Relaxed structures: P-3m1 Ag2BaS2(0001) on P21/c TaON(100)

5 cells of Ag2BaS2(0001) on 3 of TaON(100), with [1-100] along [011]; the film is strained by −0.1% and −4.7% in the plane and +2.4% along its normal. The learned potential PET-MAD placed the film on the substrate, for up to three pairs of terminations. DFT then relaxed up to 6 Å on each side of the interface, with the rest of the substrate held and the rest of the film rigid, and the same atoms of each slab alone.

The interface (40 Ag, 20 Ba, 48 N, 48 O, 40 S and 48 Ta atoms), relaxed in r2SCAN+rVV10:
244
Lattice="5.0313 5.1739 0 -10.0627 5.1739 0 0 0 61.44" pbc="T T F"
O -3.683 2.797 6.597
O 1.349 2.797 6.597
O -8.894 5.383 6.598
O -3.862 5.383 6.598
O 1.169 5.383 6.598
O -3.683 7.971 6.597
Ta -4.674 3.987 7.743
Ta 0.358 3.987 7.743
Ta -7.905 6.575 7.739
Ta -2.874 6.575 7.739
Ta 2.158 6.575 7.739
Ta -4.674 9.161 7.743
N -1.252 2.757 8.333
N -6.296 5.346 8.33
N -1.265 5.346 8.33
N 3.767 5.346 8.33
N -6.283 7.931 8.333
N -1.252 7.931 8.333
N -3.812 2.645 9.085
N 1.22 2.645 9.085
N -8.768 5.233 9.084
N -3.737 5.233 9.084
N 1.295 5.233 9.084
N -3.812 7.819 9.085
Ta -0.277 1.399 9.699
Ta -7.27 3.986 9.697
Ta -2.238 3.986 9.697
Ta 2.793 3.986 9.697
Ta -5.309 6.573 9.699
Ta -0.277 6.573 9.699
O -1.636 2.288 10.825
O -5.911 4.876 10.824
O -0.88 4.875 10.824
O 4.152 4.875 10.824
O -6.667 7.462 10.825
O -1.636 7.462 10.825
O 0.857 1.373 11.478
O -3.372 3.96 11.476
O 1.659 3.96 11.476
O -4.174 6.547 11.478
O 0.858 6.547 11.478
O -3.372 9.134 11.476
Ta -2.74 2.242 12.582
Ta -4.807 4.829 12.582
Ta 0.225 4.829 12.582
Ta -7.772 7.416 12.582
Ta -2.74 7.416 12.582
Ta -4.807 10.003 12.582
N -1.29 0.995 13.313
N -6.257 3.582 13.313
N -1.226 3.582 13.313
N -6.321 6.169 13.313
N -1.29 6.169 13.313
N -6.257 8.756 13.313
N -3.805 3.473 13.872
N 1.226 3.473 13.872
N -8.773 6.06 13.872
N -3.742 6.06 13.872
N 1.29 6.06 13.872
N -3.805 8.647 13.872
Ta -0.225 2.226 14.604
Ta -7.322 4.813 14.604
Ta -2.291 4.813 14.604
Ta 2.74 4.813 14.604
Ta -5.256 7.4 14.604
Ta -0.225 7.4 14.604
O -0.864 0.496 15.728
O -1.652 3.083 15.728
O -5.895 5.67 15.728
O -0.864 5.67 15.728
O -6.683 8.257 15.728
O -1.652 8.257 15.728
O -4.168 2.208 16.346
O 0.864 2.208 16.346
O -8.411 4.795 16.346
O -3.379 4.795 16.346
O 1.652 4.795 16.346
O -4.168 7.382 16.346
Ta 0.225 0.478 17.47
Ta -2.74 3.065 17.47
Ta 2.291 3.065 17.47
Ta -4.807 5.652 17.47
Ta 0.225 5.652 17.47
Ta -2.74 8.239 17.47
N -1.29 1.818 18.201
N -6.257 4.405 18.201
N -1.226 4.405 18.201
N 3.805 4.405 18.201
N -6.321 6.992 18.201
N -1.29 6.992 18.201
N 1.29 1.709 18.76
N -3.805 4.296 18.76
N 1.226 4.296 18.76
N -3.742 6.883 18.76
N 1.29 6.883 18.76
N -3.805 9.47 18.76
Ta -5.256 3.049 19.491
Ta -0.225 3.049 19.491
Ta -7.322 5.636 19.491
Ta -2.291 5.636 19.491
Ta 2.74 5.636 19.491
Ta -5.256 8.223 19.491
O -0.858 1.322 20.607
O -6.692 3.906 20.605
O -1.662 3.908 20.607
O 3.372 3.91 20.606
O -5.887 6.497 20.605
O -0.855 6.496 20.608
O 0.875 3.022 21.242
O -8.425 5.607 21.244
O -4.154 8.194 21.245
O -4.155 3.021 21.253
O -3.39 5.61 21.252
O 1.64 5.609 21.252
Ta 0.258 1.308 22.36
Ta -2.78 3.894 22.372
Ta 2.255 3.892 22.366
Ta -4.768 6.485 22.367
Ta 0.266 6.48 22.373
Ta -2.781 9.062 22.363
N -1.292 2.651 22.99
N -6.258 5.235 22.969
N -1.226 5.237 22.992
N 3.796 5.241 22.997
N -6.311 7.831 22.984
N -1.284 7.822 22.991
N -3.743 2.547 23.743
N 1.29 2.546 23.709
N -8.842 5.134 23.718
N -3.809 5.138 23.739
N 1.232 5.133 23.744
N -3.738 7.722 23.734
Ta -2.164 1.326 24.342
Ta -5.386 3.92 24.325
Ta -0.338 3.912 24.332
Ta -7.214 6.49 24.305
Ta -2.173 6.499 24.333
Ta -5.378 9.1 24.343
O -0.993 2.384 25.438
O -6.534 4.979 25.424
O -6.109 7.567 25.433
O -1.483 4.965 25.458
O 3.6 5.004 25.473
O -1.094 7.594 25.47
Ag -0.067 1.294 27.542
Ag -2.975 4.435 27.539
Ag 0.916 5.447 27.615
Ag -1.997 8.532 27.646
Ag -6.049 7.451 27.746
S 1.625 3.086 28.1
S -4.34 9.298 28.097
S -2.432 2.04 28.205
S -5.29 5.123 28.296
S -1.349 6.183 28.436
Ba 3.344 4.804 30.124
Ba -7.731 5.851 30.144
Ba -4.685 2.775 30.236
Ba -0.688 3.755 30.19
Ba -3.697 6.923 30.218
S -0.007 1.392 32.059
S -3.003 4.538 32.1
S 1.018 5.54 32.067
S -6.062 7.63 32.069
S -2.015 8.686 32.091
Ag -2.341 2.17 32.98
Ag 1.684 3.204 32.98
Ag -5.36 5.274 32.98
Ag -1.335 6.309 32.98
Ag -4.353 9.413 32.98
Ag -0.01 1.366 34.749
Ag -3.029 4.47 34.749
Ag 0.996 5.505 34.749
Ag -6.047 7.575 34.749
Ag -2.022 8.609 34.749
S -2.353 2.092 35.657
S 1.672 3.127 35.657
S -5.372 5.197 35.657
S -1.347 6.231 35.657
S -4.365 9.336 35.657
Ba -4.697 2.803 37.549
Ba -0.672 3.838 37.549
Ba 3.353 4.873 37.549
Ba -7.716 5.908 37.549
Ba -3.691 6.942 37.549
S 0.002 1.445 39.441
S -3.017 4.549 39.441
S 1.008 5.584 39.441
S -6.035 7.654 39.441
S -2.01 8.688 39.441
Ag -2.341 2.17 40.352
Ag 1.684 3.204 40.352
Ag -5.36 5.274 40.352
Ag -1.335 6.309 40.352
Ag -4.353 9.413 40.352
Ag -0.01 1.366 42.122
Ag -3.029 4.47 42.122
Ag 0.996 5.505 42.122
Ag -6.047 7.575 42.122
Ag -2.022 8.609 42.122
S -2.353 2.092 43.029
S 1.672 3.127 43.029
S -5.372 5.197 43.029
S -1.347 6.231 43.029
S -4.365 9.336 43.029
Ba -4.697 2.803 44.922
Ba -0.672 3.838 44.922
Ba 3.353 4.873 44.922
Ba -7.716 5.908 44.922
Ba -3.691 6.942 44.922
S 0.002 1.445 46.814
S -3.017 4.549 46.814
S 1.008 5.584 46.814
S -6.035 7.654 46.814
S -2.01 8.688 46.814
Ag -2.341 2.17 47.725
Ag 1.684 3.204 47.725
Ag -5.36 5.274 47.725
Ag -1.335 6.309 47.725
Ag -4.353 9.413 47.725
Ag -0.01 1.366 49.494
Ag -3.029 4.47 49.494
Ag 0.996 5.505 49.494
Ag -6.047 7.575 49.494
Ag -2.022 8.609 49.494
S -2.348 2.108 50.418
S 1.677 3.143 50.418
S -5.366 5.213 50.418
S -1.341 6.247 50.418
S -4.36 9.352 50.418
Ba -4.688 2.844 52.303
Ba -0.663 3.879 52.303
Ba 3.362 4.913 52.303
Ba -7.707 5.948 52.303
Ba -3.682 6.983 52.303
S 0.01 1.482 54.273
S -3.009 4.586 54.273
S 1.016 5.621 54.273
S -6.027 7.691 54.273
S -2.002 8.725 54.273
Ag -2.33 2.225 54.802
Ag 1.695 3.26 54.802
Ag -5.349 5.33 54.802
Ag -1.324 6.364 54.802
Ag -4.342 9.469 54.802

The strained slab of P-3m1 Ag2BaS2(0001) alone (40 Ag, 20 Ba and 40 S atoms), relaxed in r2SCAN+rVV10:
100
Lattice="5.0313 5.1739 0 -10.0627 5.1739 0 0 0 40.32" pbc="T T F"
Ag -0.029 1.315 6.592
Ag -3.048 4.419 6.592
Ag 0.978 5.454 6.592
Ag -6.066 7.523 6.592
Ag -2.041 8.558 6.592
S -2.369 2.059 7.125
S 1.657 3.094 7.125
S -5.387 5.163 7.125
S -1.362 6.198 7.125
S -4.381 9.303 7.125
Ba -4.715 2.768 9.094
Ba -0.689 3.802 9.094
Ba 3.336 4.837 9.094
Ba -7.733 5.872 9.094
Ba -3.708 6.907 9.094
S -0.011 1.431 10.981
S -3.029 4.536 10.981
S 0.996 5.571 10.981
S -6.048 7.64 10.981
S -2.023 8.675 10.981
Ag -2.353 2.174 11.905
Ag 1.672 3.209 11.905
Ag -5.372 5.278 11.905
Ag -1.347 6.313 11.905
Ag -4.366 9.417 11.905
Ag -0.022 1.37 13.675
Ag -3.041 4.475 13.675
Ag 0.984 5.509 13.675
Ag -6.06 7.579 13.675
Ag -2.035 8.614 13.675
S -2.365 2.097 14.583
S 1.66 3.131 14.583
S -5.384 5.201 14.583
S -1.359 6.236 14.583
S -4.378 9.34 14.583
Ba -4.709 2.808 16.475
Ba -0.684 3.842 16.475
Ba 3.341 4.877 16.475
Ba -7.728 5.912 16.475
Ba -3.703 6.947 16.475
S -0.01 1.449 18.367
S -3.029 4.554 18.367
S 0.996 5.588 18.367
S -6.048 7.658 18.367
S -2.023 8.693 18.367
Ag -2.353 2.174 19.278
Ag 1.672 3.209 19.278
Ag -5.372 5.278 19.278
Ag -1.347 6.313 19.278
Ag -4.366 9.417 19.278
Ag -0.022 1.37 21.048
Ag -3.041 4.475 21.048
Ag 0.984 5.509 21.048
Ag -6.06 7.579 21.048
Ag -2.035 8.614 21.048
S -2.365 2.097 21.955
S 1.66 3.131 21.955
S -5.384 5.201 21.955
S -1.359 6.236 21.955
S -4.378 9.34 21.955
Ba -4.709 2.808 23.848
Ba -0.684 3.842 23.848
Ba 3.341 4.877 23.848
Ba -7.728 5.912 23.848
Ba -3.703 6.947 23.848
S -0.01 1.449 25.74
S -3.029 4.554 25.74
S 0.996 5.588 25.74
S -6.048 7.658 25.74
S -2.023 8.693 25.74
Ag -2.353 2.174 26.651
Ag 1.672 3.209 26.651
Ag -5.372 5.278 26.651
Ag -1.347 6.313 26.651
Ag -4.366 9.417 26.651
Ag -0.022 1.37 28.42
Ag -3.041 4.475 28.42
Ag 0.984 5.509 28.42
Ag -6.06 7.579 28.42
Ag -2.035 8.614 28.42
S -2.36 2.113 29.344
S 1.665 3.147 29.344
S -5.379 5.217 29.344
S -1.354 6.252 29.344
S -4.372 9.356 29.344
Ba -4.701 2.848 31.229
Ba -0.675 3.883 31.229
Ba 3.35 4.918 31.229
Ba -7.719 5.953 31.229
Ba -3.694 6.987 31.229
S -0.002 1.486 33.199
S -3.021 4.591 33.199
S 1.004 5.625 33.199
S -6.04 7.695 33.199
S -2.015 8.73 33.199
Ag -2.342 2.23 33.728
Ag 1.683 3.264 33.728
Ag -5.361 5.334 33.728
Ag -1.336 6.369 33.728
Ag -4.355 9.473 33.728
